Relaxed structures from a DFT study of Ti(OMe)4 adsorbed on fluorinated α-Al2O3(0001), with 15.3 bridging F per nm²

They can include metastable forms and reference structures, such as a clean host or a free molecule. Learned potentials proposed many of the starting structures, and made any amorphous part.

A slab (Al42C4F42H12O46Ti), relaxed in r2SCAN+rVV10 with the first 28 atoms held:
147
Lattice="12.5758 0 0 -6.2879 10.891 0 0 0 30" pbc="T T F"
F 10.91 0.639 5
F 1.387 1.123 5.001
F 3.873 1.349 5.001
F 6.419 2.195 5.001
F 9.472 2.679 5
F -0.618 2.905 5
F 1.928 3.751 5
F 4.981 4.235 5
F 7.466 4.461 5
F -2.563 5.307 5
F 0.489 5.791 5
F 2.975 6.017 5
F 5.521 6.863 5
F -4.002 7.347 5
F -1.516 7.573 5
F 1.03 8.419 5.001
F 4.082 8.903 5
F 6.568 9.129 5
F -3.462 9.975 5
F -0.409 10.459 5
F 2.077 10.684 5
Al 5.391 1.038 5.824
Al 0.899 2.593 5.824
Al 8.984 4.149 5.824
Al 4.492 5.705 5.824
Al 0.001 7.261 5.824
Al -4.49 8.817 5.824
Al 3.594 10.373 5.824
Al 2.694 0.518 6.154
Al 10.781 2.074 6.154
Al 6.289 3.631 6.152
Al 1.797 5.186 6.152
Al -2.694 6.742 6.152
Al 5.391 8.3 6.153
Al 0.899 9.854 6.152
O 4.281 0.076 7.066
O 6.779 0.556 7.065
O 9.605 0.924 7.066
O -0.211 1.631 7.069
O 2.287 2.111 7.066
O 5.114 2.48 7.066
O 7.872 3.189 7.065
O 10.371 3.669 7.066
O 0.623 4.036 7.065
O 3.382 4.744 7.066
O 5.88 5.223 7.066
O 8.706 5.592 7.066
O -1.11 6.3 7.066
O 1.389 6.78 7.065
O 4.215 7.147 7.065
O 6.975 7.856 7.066
O -3.103 8.335 7.065
O -0.276 8.703 7.066
O 2.483 9.412 7.065
O 4.982 9.892 7.068
O -4.768 10.259 7.069
Al 0.001 0 7.897
Al 8.086 1.556 7.878
Al 3.593 3.111 7.88
Al -0.897 4.668 7.882
Al 7.187 6.224 7.879
Al 2.696 7.78 7.879
Al -1.797 9.335 7.88
Al 5.391 1.036 8.425
Al 0.898 2.591 8.427
Al 8.984 4.151 8.424
Al 4.492 5.704 8.424
Al 0 7.261 8.425
Al -4.491 8.819 8.427
Al 3.596 10.373 8.426
O 8.361 0.112 9.241
O 11.189 0.48 9.245
O 1.111 0.963 9.249
O 3.871 1.669 9.241
O 6.697 2.038 9.242
O 9.195 2.517 9.238
O -0.624 3.228 9.238
O 2.207 3.594 9.24
O 4.705 4.073 9.242
O 7.463 4.781 9.242
O -2.287 5.152 9.243
O 0.213 5.631 9.241
O 2.971 6.335 9.241
O 5.799 6.705 9.241
O 8.299 7.185 9.243
O -1.518 7.891 9.244
O 1.307 8.261 9.243
O 3.805 8.737 9.238
O 6.566 9.448 9.246
O -3.178 9.817 9.238
O -0.681 10.296 9.242
Al 2.697 0.517 10.159
Al 10.779 2.075 10.154
Al 6.287 3.631 10.159
Al 1.797 5.186 10.157
Al -2.693 6.742 10.163
Al 5.389 8.299 10.156
Al 0.901 9.853 10.162
Al 0.002 0.002 10.513
Al 8.087 1.555 10.472
Al 3.592 3.11 10.475
Al -0.898 4.665 10.479
Al 7.187 6.224 10.473
Al 2.696 7.778 10.474
Al -1.794 9.336 10.474
F 7.06 0.402 11.313
F 9.601 1.241 11.304
F -0.488 1.493 11.297
F 2.568 1.954 11.313
F 5.108 2.8 11.312
F 7.598 3.025 11.308
F -1.939 3.515 11.305
F 0.623 4.355 11.299
F 3.11 4.58 11.31
F 6.16 5.068 11.312
F 8.7 5.912 11.315
F -1.384 6.134 11.315
F 1.669 6.623 11.313
F 4.21 7.46 11.309
F 6.698 7.69 11.312
F -2.822 8.181 11.313
F -0.28 9.023 11.313
F 2.211 9.246 11.311
F 5.24 9.726 11.299
F -4.75 10.554 11.291
F -2.274 10.805 11.308
H 9.166 3.124 13.493
H -5.076 9.243 13.539
O 0.059 0.042 13.677
H 8.268 1.606 13.729
H 2.12 3.697 13.729
O 0.186 3.018 13.894
H 0.881 4.948 13.929
H 5.784 8.959 13.89
C 6.634 9.621 14.092
C 8.999 2.287 14.178
C 1.183 3.943 14.239
O 10.19 1.603 14.438
Ti -0.594 1.519 14.528
H 8.575 2.676 15.109
H 6.861 9.585 15.164
H 1.362 3.945 15.319
O -0.168 1.341 16.264
H 10.725 1.264 17.459
C 11.817 1.294 17.534
H 12.156 0.402 18.069
H -0.469 2.174 18.115

A slab (Al42C4F42H12O46Ti), relaxed in r2SCAN+rVV10 with the first 28 atoms held:
147
Lattice="12.5758 0 0 -6.2879 10.891 0 0 0 30" pbc="T T F"
F 10.91 0.639 5
F 1.387 1.123 5.001
F 3.873 1.349 5.001
F 6.419 2.195 5.001
F 9.472 2.679 5
F -0.618 2.905 5
F 1.928 3.751 5
F 4.981 4.235 5
F 7.466 4.461 5
F -2.563 5.307 5
F 0.489 5.791 5
F 2.975 6.017 5
F 5.521 6.863 5
F -4.002 7.347 5
F -1.516 7.573 5
F 1.03 8.419 5.001
F 4.082 8.903 5
F 6.568 9.129 5
F -3.462 9.975 5
F -0.409 10.459 5
F 2.077 10.684 5
Al 5.391 1.038 5.824
Al 0.899 2.593 5.824
Al 8.984 4.149 5.824
Al 4.492 5.705 5.824
Al 0.001 7.261 5.824
Al -4.49 8.817 5.824
Al 3.594 10.373 5.824
Al 2.696 0.52 6.154
Al 10.78 2.075 6.152
Al 6.287 3.63 6.154
Al 1.798 5.186 6.153
Al -2.694 6.742 6.152
Al 5.39 8.298 6.151
Al 0.899 9.854 6.152
O 4.28 0.076 7.066
O 6.778 0.555 7.066
O 9.604 0.924 7.066
O -0.212 1.632 7.065
O 2.287 2.113 7.069
O 5.113 2.48 7.069
O 7.873 3.188 7.065
O 10.371 3.668 7.066
O 0.622 4.036 7.066
O 3.382 4.743 7.068
O 5.88 5.223 7.066
O 8.707 5.592 7.065
O -1.111 6.3 7.066
O 1.388 6.78 7.065
O 4.216 7.148 7.064
O 6.975 7.855 7.065
O -3.103 8.335 7.066
O -0.277 8.704 7.066
O 2.483 9.412 7.065
O 4.982 9.892 7.065
O -4.767 10.258 7.065
Al 0.001 0.001 7.879
Al 8.084 1.556 7.88
Al 3.594 3.112 7.896
Al -0.897 4.668 7.88
Al 7.187 6.223 7.878
Al 2.696 7.779 7.879
Al -1.796 9.336 7.879
Al 5.389 1.04 8.427
Al 0.901 2.594 8.427
Al 8.984 4.148 8.425
Al 4.491 5.703 8.427
Al 0.001 7.262 8.424
Al -4.492 8.816 8.424
Al 3.593 10.374 8.424
O 8.362 0.112 9.243
O 11.188 0.482 9.242
O 1.11 0.957 9.237
O 3.872 1.669 9.246
O 6.701 2.038 9.239
O 9.199 2.516 9.241
O -0.621 3.224 9.241
O 2.206 3.594 9.247
O 4.704 4.074 9.248
O 7.464 4.78 9.241
O -2.286 5.15 9.243
O 0.212 5.63 9.239
O 2.97 6.341 9.236
O 5.799 6.705 9.24
O 8.299 7.184 9.241
O -1.519 7.892 9.243
O 1.306 8.265 9.241
O 3.807 8.743 9.24
O 6.564 9.447 9.24
O -3.184 9.816 9.24
O -0.684 10.297 9.243
Al 2.694 0.519 10.155
Al 10.781 2.074 10.162
Al 6.288 3.63 10.159
Al 1.795 5.189 10.158
Al -2.695 6.741 10.16
Al 5.39 8.298 10.157
Al 0.899 9.854 10.161
Al 0.001 -0.001 10.473
Al 8.087 1.557 10.474
Al 3.591 3.114 10.512
Al -0.896 4.665 10.475
Al 7.185 6.222 10.473
Al 2.698 7.78 10.473
Al -1.796 9.335 10.473
F 7.057 0.402 11.313
F 9.6 1.242 11.312
F -0.484 1.466 11.31
F 2.542 1.945 11.295
F 5.125 2.782 11.298
F 7.605 3.025 11.309
F -1.925 3.512 11.311
F 0.618 4.358 11.307
F 3.112 4.609 11.298
F 6.161 5.067 11.312
F 8.699 5.913 11.313
F -1.385 6.134 11.312
F 1.66 6.631 11.301
F 4.213 7.471 11.304
F 6.705 7.694 11.306
F -2.822 8.18 11.313
F -0.283 9.024 11.315
F 2.209 9.247 11.313
F 5.263 9.735 11.313
F -4.773 10.57 11.307
F -2.284 10.801 11.312
H 0.014 6.443 13.452
H 4.806 1.513 13.574
O 3.528 3.119 13.681
H 6.354 6.26 13.772
H 5.395 7.753 13.799
H 3.102 1.119 13.874
O 4.321 6.018 13.954
H 1.462 7.313 13.993
C 3.902 1.832 14.101
O 1.493 5.254 14.232
C 0.794 6.473 14.216
C 5.484 6.749 14.222
Ti 3.199 4.718 14.489
H 4.098 1.808 15.179
H 0.322 6.649 15.188
H 5.652 6.834 15.301
O 3.436 4.461 16.25
H 1.735 4.691 17.396
C 2.811 4.519 17.502
H 2.962 3.576 18.036
H 3.241 5.328 18.099

A slab (Al42C4F42H12O46Ti), relaxed in r2SCAN+rVV10 with the first 28 atoms held:
147
Lattice="12.5758 0 0 -6.2879 10.891 0 0 0 30" pbc="T T F"
F 10.91 0.639 5
F 1.387 1.123 5.001
F 3.873 1.349 5.001
F 6.419 2.195 5.001
F 9.472 2.679 5
F -0.618 2.905 5
F 1.928 3.751 5
F 4.981 4.235 5
F 7.466 4.461 5
F -2.563 5.307 5
F 0.489 5.791 5
F 2.975 6.017 5
F 5.521 6.863 5
F -4.002 7.347 5
F -1.516 7.573 5
F 1.03 8.419 5.001
F 4.082 8.903 5
F 6.568 9.129 5
F -3.462 9.975 5
F -0.409 10.459 5
F 2.077 10.684 5
Al 5.391 1.038 5.824
Al 0.899 2.593 5.824
Al 8.984 4.149 5.824
Al 4.492 5.705 5.824
Al 0.001 7.261 5.824
Al -4.49 8.817 5.824
Al 3.594 10.373 5.824
Al 2.696 0.52 6.153
Al 10.78 2.075 6.152
Al 6.288 3.631 6.153
Al 1.798 5.186 6.153
Al -2.694 6.742 6.151
Al 5.39 8.298 6.152
Al 0.899 9.854 6.152
O 4.28 0.076 7.066
O 6.778 0.555 7.065
O 9.605 0.924 7.066
O -0.212 1.632 7.065
O 2.287 2.112 7.068
O 5.113 2.48 7.068
O 7.874 3.188 7.065
O 10.372 3.668 7.065
O 0.622 4.035 7.065
O 3.382 4.743 7.067
O 5.88 5.223 7.065
O 8.707 5.592 7.065
O -1.111 6.3 7.065
O 1.388 6.78 7.066
O 4.215 7.148 7.066
O 6.975 7.856 7.065
O -3.103 8.336 7.066
O -0.277 8.704 7.066
O 2.483 9.412 7.066
O 4.982 9.892 7.065
O -4.767 10.259 7.066
Al 0.001 0 7.878
Al 8.085 1.556 7.879
Al 3.593 3.112 7.892
Al -0.896 4.669 7.878
Al 7.187 6.223 7.878
Al 2.696 7.779 7.884
Al -1.795 9.336 7.88
Al 5.39 1.038 8.426
Al 0.901 2.594 8.426
Al 8.985 4.149 8.424
Al 4.491 5.704 8.426
Al 0.002 7.262 8.425
Al -4.49 8.816 8.425
Al 3.593 10.371 8.425
O 8.362 0.112 9.243
O 11.188 0.481 9.242
O 1.111 0.96 9.241
O 3.87 1.668 9.246
O 6.702 2.038 9.237
O 9.199 2.517 9.241
O -0.623 3.223 9.239
O 2.207 3.592 9.245
O 4.705 4.074 9.245
O 7.465 4.78 9.241
O -2.287 5.15 9.242
O 0.212 5.628 9.236
O 2.971 6.338 9.239
O 5.801 6.705 9.24
O 8.3 7.184 9.242
O -1.519 7.892 9.243
O 1.307 8.263 9.243
O 3.806 8.742 9.241
O 6.565 9.447 9.241
O -3.184 9.817 9.243
O -0.684 10.297 9.243
Al 2.695 0.52 10.159
Al 10.781 2.074 10.159
Al 6.291 3.63 10.156
Al 1.796 5.188 10.16
Al -2.694 6.742 10.163
Al 5.389 8.297 10.158
Al 0.9 9.853 10.164
Al 8.087 1.556 10.473
Al 3.596 3.113 10.501
Al -0.897 4.668 10.472
Al 7.186 6.222 10.473
Al 2.693 7.774 10.485
Al -1.795 9.335 10.475
Al -6.287 10.889 10.473
F 7.058 0.404 11.313
F 9.601 1.243 11.311
F -0.485 1.466 11.312
F 2.557 1.95 11.311
F 5.129 2.778 11.288
F 7.606 3.025 11.309
F -1.925 3.512 11.31
F 0.618 4.345 11.295
F 3.106 4.593 11.306
F 6.16 5.066 11.312
F 8.7 5.911 11.313
F -1.385 6.133 11.312
F 1.652 6.623 11.301
F 4.216 7.465 11.3
F 6.703 7.692 11.309
F -2.823 8.18 11.312
F -0.282 9.025 11.313
F 2.211 9.248 11.313
F 5.262 9.735 11.313
F -4.774 10.576 11.312
F -2.284 10.801 11.314
H 0.615 2.726 13.456
H 5.645 6.584 13.612
H 4.239 1.199 13.69
H 5.66 2.25 13.83
O 3.841 3.211 13.778
H -0.664 3.92 13.757
O 3.639 6.226 13.95
H 4.648 8.008 13.96
C 0.273 3.507 14.143
C 4.625 2.109 14.159
C 4.81 6.956 14.214
O 1.225 4.534 14.26
Ti 3.006 4.628 14.536
H 0.068 3.055 15.119
H 4.616 1.978 15.246
H 5.086 6.891 15.273
O 3.338 4.504 16.296
C 2.827 4.498 17.599
H 1.736 4.587 17.594
H 3.101 3.567 18.103
H 3.242 5.335 18.167

A slab (Al42C4F42H12O46Ti), relaxed in r2SCAN+rVV10 with the first 28 atoms held:
147
Lattice="12.5758 0 0 -6.2879 10.891 0 0 0 30" pbc="T T F"
F 10.91 0.639 5
F 1.387 1.123 5.001
F 3.873 1.349 5.001
F 6.419 2.195 5.001
F 9.472 2.679 5
F -0.618 2.905 5
F 1.928 3.751 5
F 4.981 4.235 5
F 7.466 4.461 5
F -2.563 5.307 5
F 0.489 5.791 5
F 2.975 6.017 5
F 5.521 6.863 5
F -4.002 7.347 5
F -1.516 7.573 5
F 1.03 8.419 5.001
F 4.082 8.903 5
F 6.568 9.129 5
F -3.462 9.975 5
F -0.409 10.459 5
F 2.077 10.684 5
Al 5.391 1.038 5.824
Al 0.899 2.593 5.824
Al 8.984 4.149 5.824
Al 4.492 5.705 5.824
Al 0.001 7.261 5.824
Al -4.49 8.817 5.824
Al 3.594 10.373 5.824
Al 2.697 0.518 6.154
Al 10.78 2.074 6.152
Al 6.289 3.631 6.152
Al 1.797 5.186 6.152
Al -2.694 6.744 6.153
Al 5.39 8.298 6.152
Al 0.898 9.854 6.153
O 4.28 0.076 7.068
O 6.779 0.556 7.066
O 9.605 0.924 7.066
O -0.212 1.632 7.066
O 2.286 2.112 7.066
O 5.114 2.481 7.066
O 7.873 3.188 7.066
O 10.371 3.667 7.066
O 0.622 4.035 7.065
O 3.382 4.743 7.065
O 5.88 5.224 7.066
O 8.706 5.591 7.065
O -1.11 6.3 7.065
O 1.389 6.779 7.065
O 4.215 7.147 7.065
O 6.974 7.856 7.065
O -3.103 8.336 7.068
O -0.277 8.703 7.068
O 2.484 9.412 7.066
O 4.982 9.892 7.066
O -4.768 10.259 7.066
Al 0.001 0 7.879
Al 8.085 1.555 7.881
Al 3.595 3.111 7.879
Al -0.898 4.668 7.878
Al 7.187 6.224 7.879
Al 2.695 7.779 7.88
Al -1.795 9.336 7.894
Al 5.39 1.035 8.427
Al 0.899 2.594 8.425
Al 8.982 4.148 8.425
Al 4.493 5.705 8.425
Al 0 7.263 8.426
Al -4.488 8.817 8.426
Al 3.594 10.371 8.425
O 8.362 0.114 9.24
O 11.188 0.482 9.243
O 1.111 0.962 9.241
O 3.869 1.672 9.239
O 6.696 2.038 9.243
O 9.197 2.517 9.242
O -0.621 3.224 9.242
O 2.205 3.595 9.242
O 4.705 4.074 9.243
O 7.462 4.778 9.242
O -2.286 5.149 9.24
O 0.214 5.628 9.24
O 2.974 6.335 9.24
O 5.798 6.705 9.243
O 8.296 7.181 9.238
O -1.52 7.892 9.243
O 1.313 8.261 9.236
O 3.811 8.739 9.241
O 6.566 9.447 9.243
O -3.184 9.817 9.245
O -0.685 10.297 9.245
Al 2.697 0.519 10.156
Al 10.779 2.074 10.159
Al 6.288 3.629 10.162
Al 1.798 5.187 10.159
Al -2.695 6.744 10.155
Al 5.391 8.297 10.161
Al 0.9 9.852 10.162
Al 0.001 0 10.474
Al 8.083 1.553 10.476
Al 3.593 3.112 10.474
Al -0.898 4.671 10.472
Al 7.187 6.222 10.473
Al 2.694 7.78 10.475
Al -1.793 9.335 10.507
F 7.057 0.399 11.311
F 9.6 1.244 11.312
F -0.486 1.468 11.312
F 2.561 1.96 11.309
F 5.107 2.8 11.312
F 7.599 3.023 11.313
F -1.926 3.513 11.309
F 0.614 4.355 11.313
F 3.106 4.579 11.313
F 6.159 5.068 11.313
F 8.702 5.904 11.309
F -1.383 6.141 11.306
F 1.667 6.62 11.303
F 4.21 7.466 11.313
F 6.702 7.69 11.312
F -2.848 8.173 11.295
F -0.262 9.001 11.288
F 2.222 9.255 11.302
F 5.263 9.735 11.314
F -4.773 10.581 11.312
F -2.28 10.823 11.3
H -2.598 4.888 13.531
H -3.82 9.173 13.585
H -0.844 4.681 13.746
O -1.762 9.273 13.735
H 2.818 8.531 13.795
H -3.134 10.795 13.822
H 2.589 6.77 13.87
O 0.871 7.897 13.892
C -3.039 9.742 14.102
C -1.761 5.058 14.213
C 2.219 7.731 14.242
O -1.651 6.42 14.509
Ti -0.785 7.987 14.593
H -1.939 4.489 15.13
H -3.205 9.659 15.183
H 2.355 7.763 15.328
O -0.688 8.389 16.346
H -1.624 6.95 17.493
C -1.065 7.886 17.598
H -1.695 8.613 18.119
H -0.178 7.699 18.21

The free adsorbate (C4H12O4Ti), relaxed in r2SCAN+rVV10:
21
C4H12O4Ti
Ti 0.292 -0.071 -0.246
C 0.065 -0.206 2.78
O 0.661 -0.121 1.515
H -1.027 -0.224 2.699
H 0.394 -1.116 3.29
H 0.356 0.655 3.389
C 1.694 2.581 -0.726
O 1.029 1.382 -1.015
H 1.057 3.435 -0.975
H 2.609 2.648 -1.322
H 1.962 2.642 0.334
C 0.73 -2.939 -0.954
O 0.929 -1.557 -1.068
H 1.185 -3.444 -1.812
H -0.338 -3.188 -0.936
H 1.193 -3.328 -0.04
C -2.596 0.595 -1.007
O -1.5 -0.028 -0.399
H -3.064 -0.083 -1.726
H -2.291 1.506 -1.532
H -3.34 0.861 -0.249
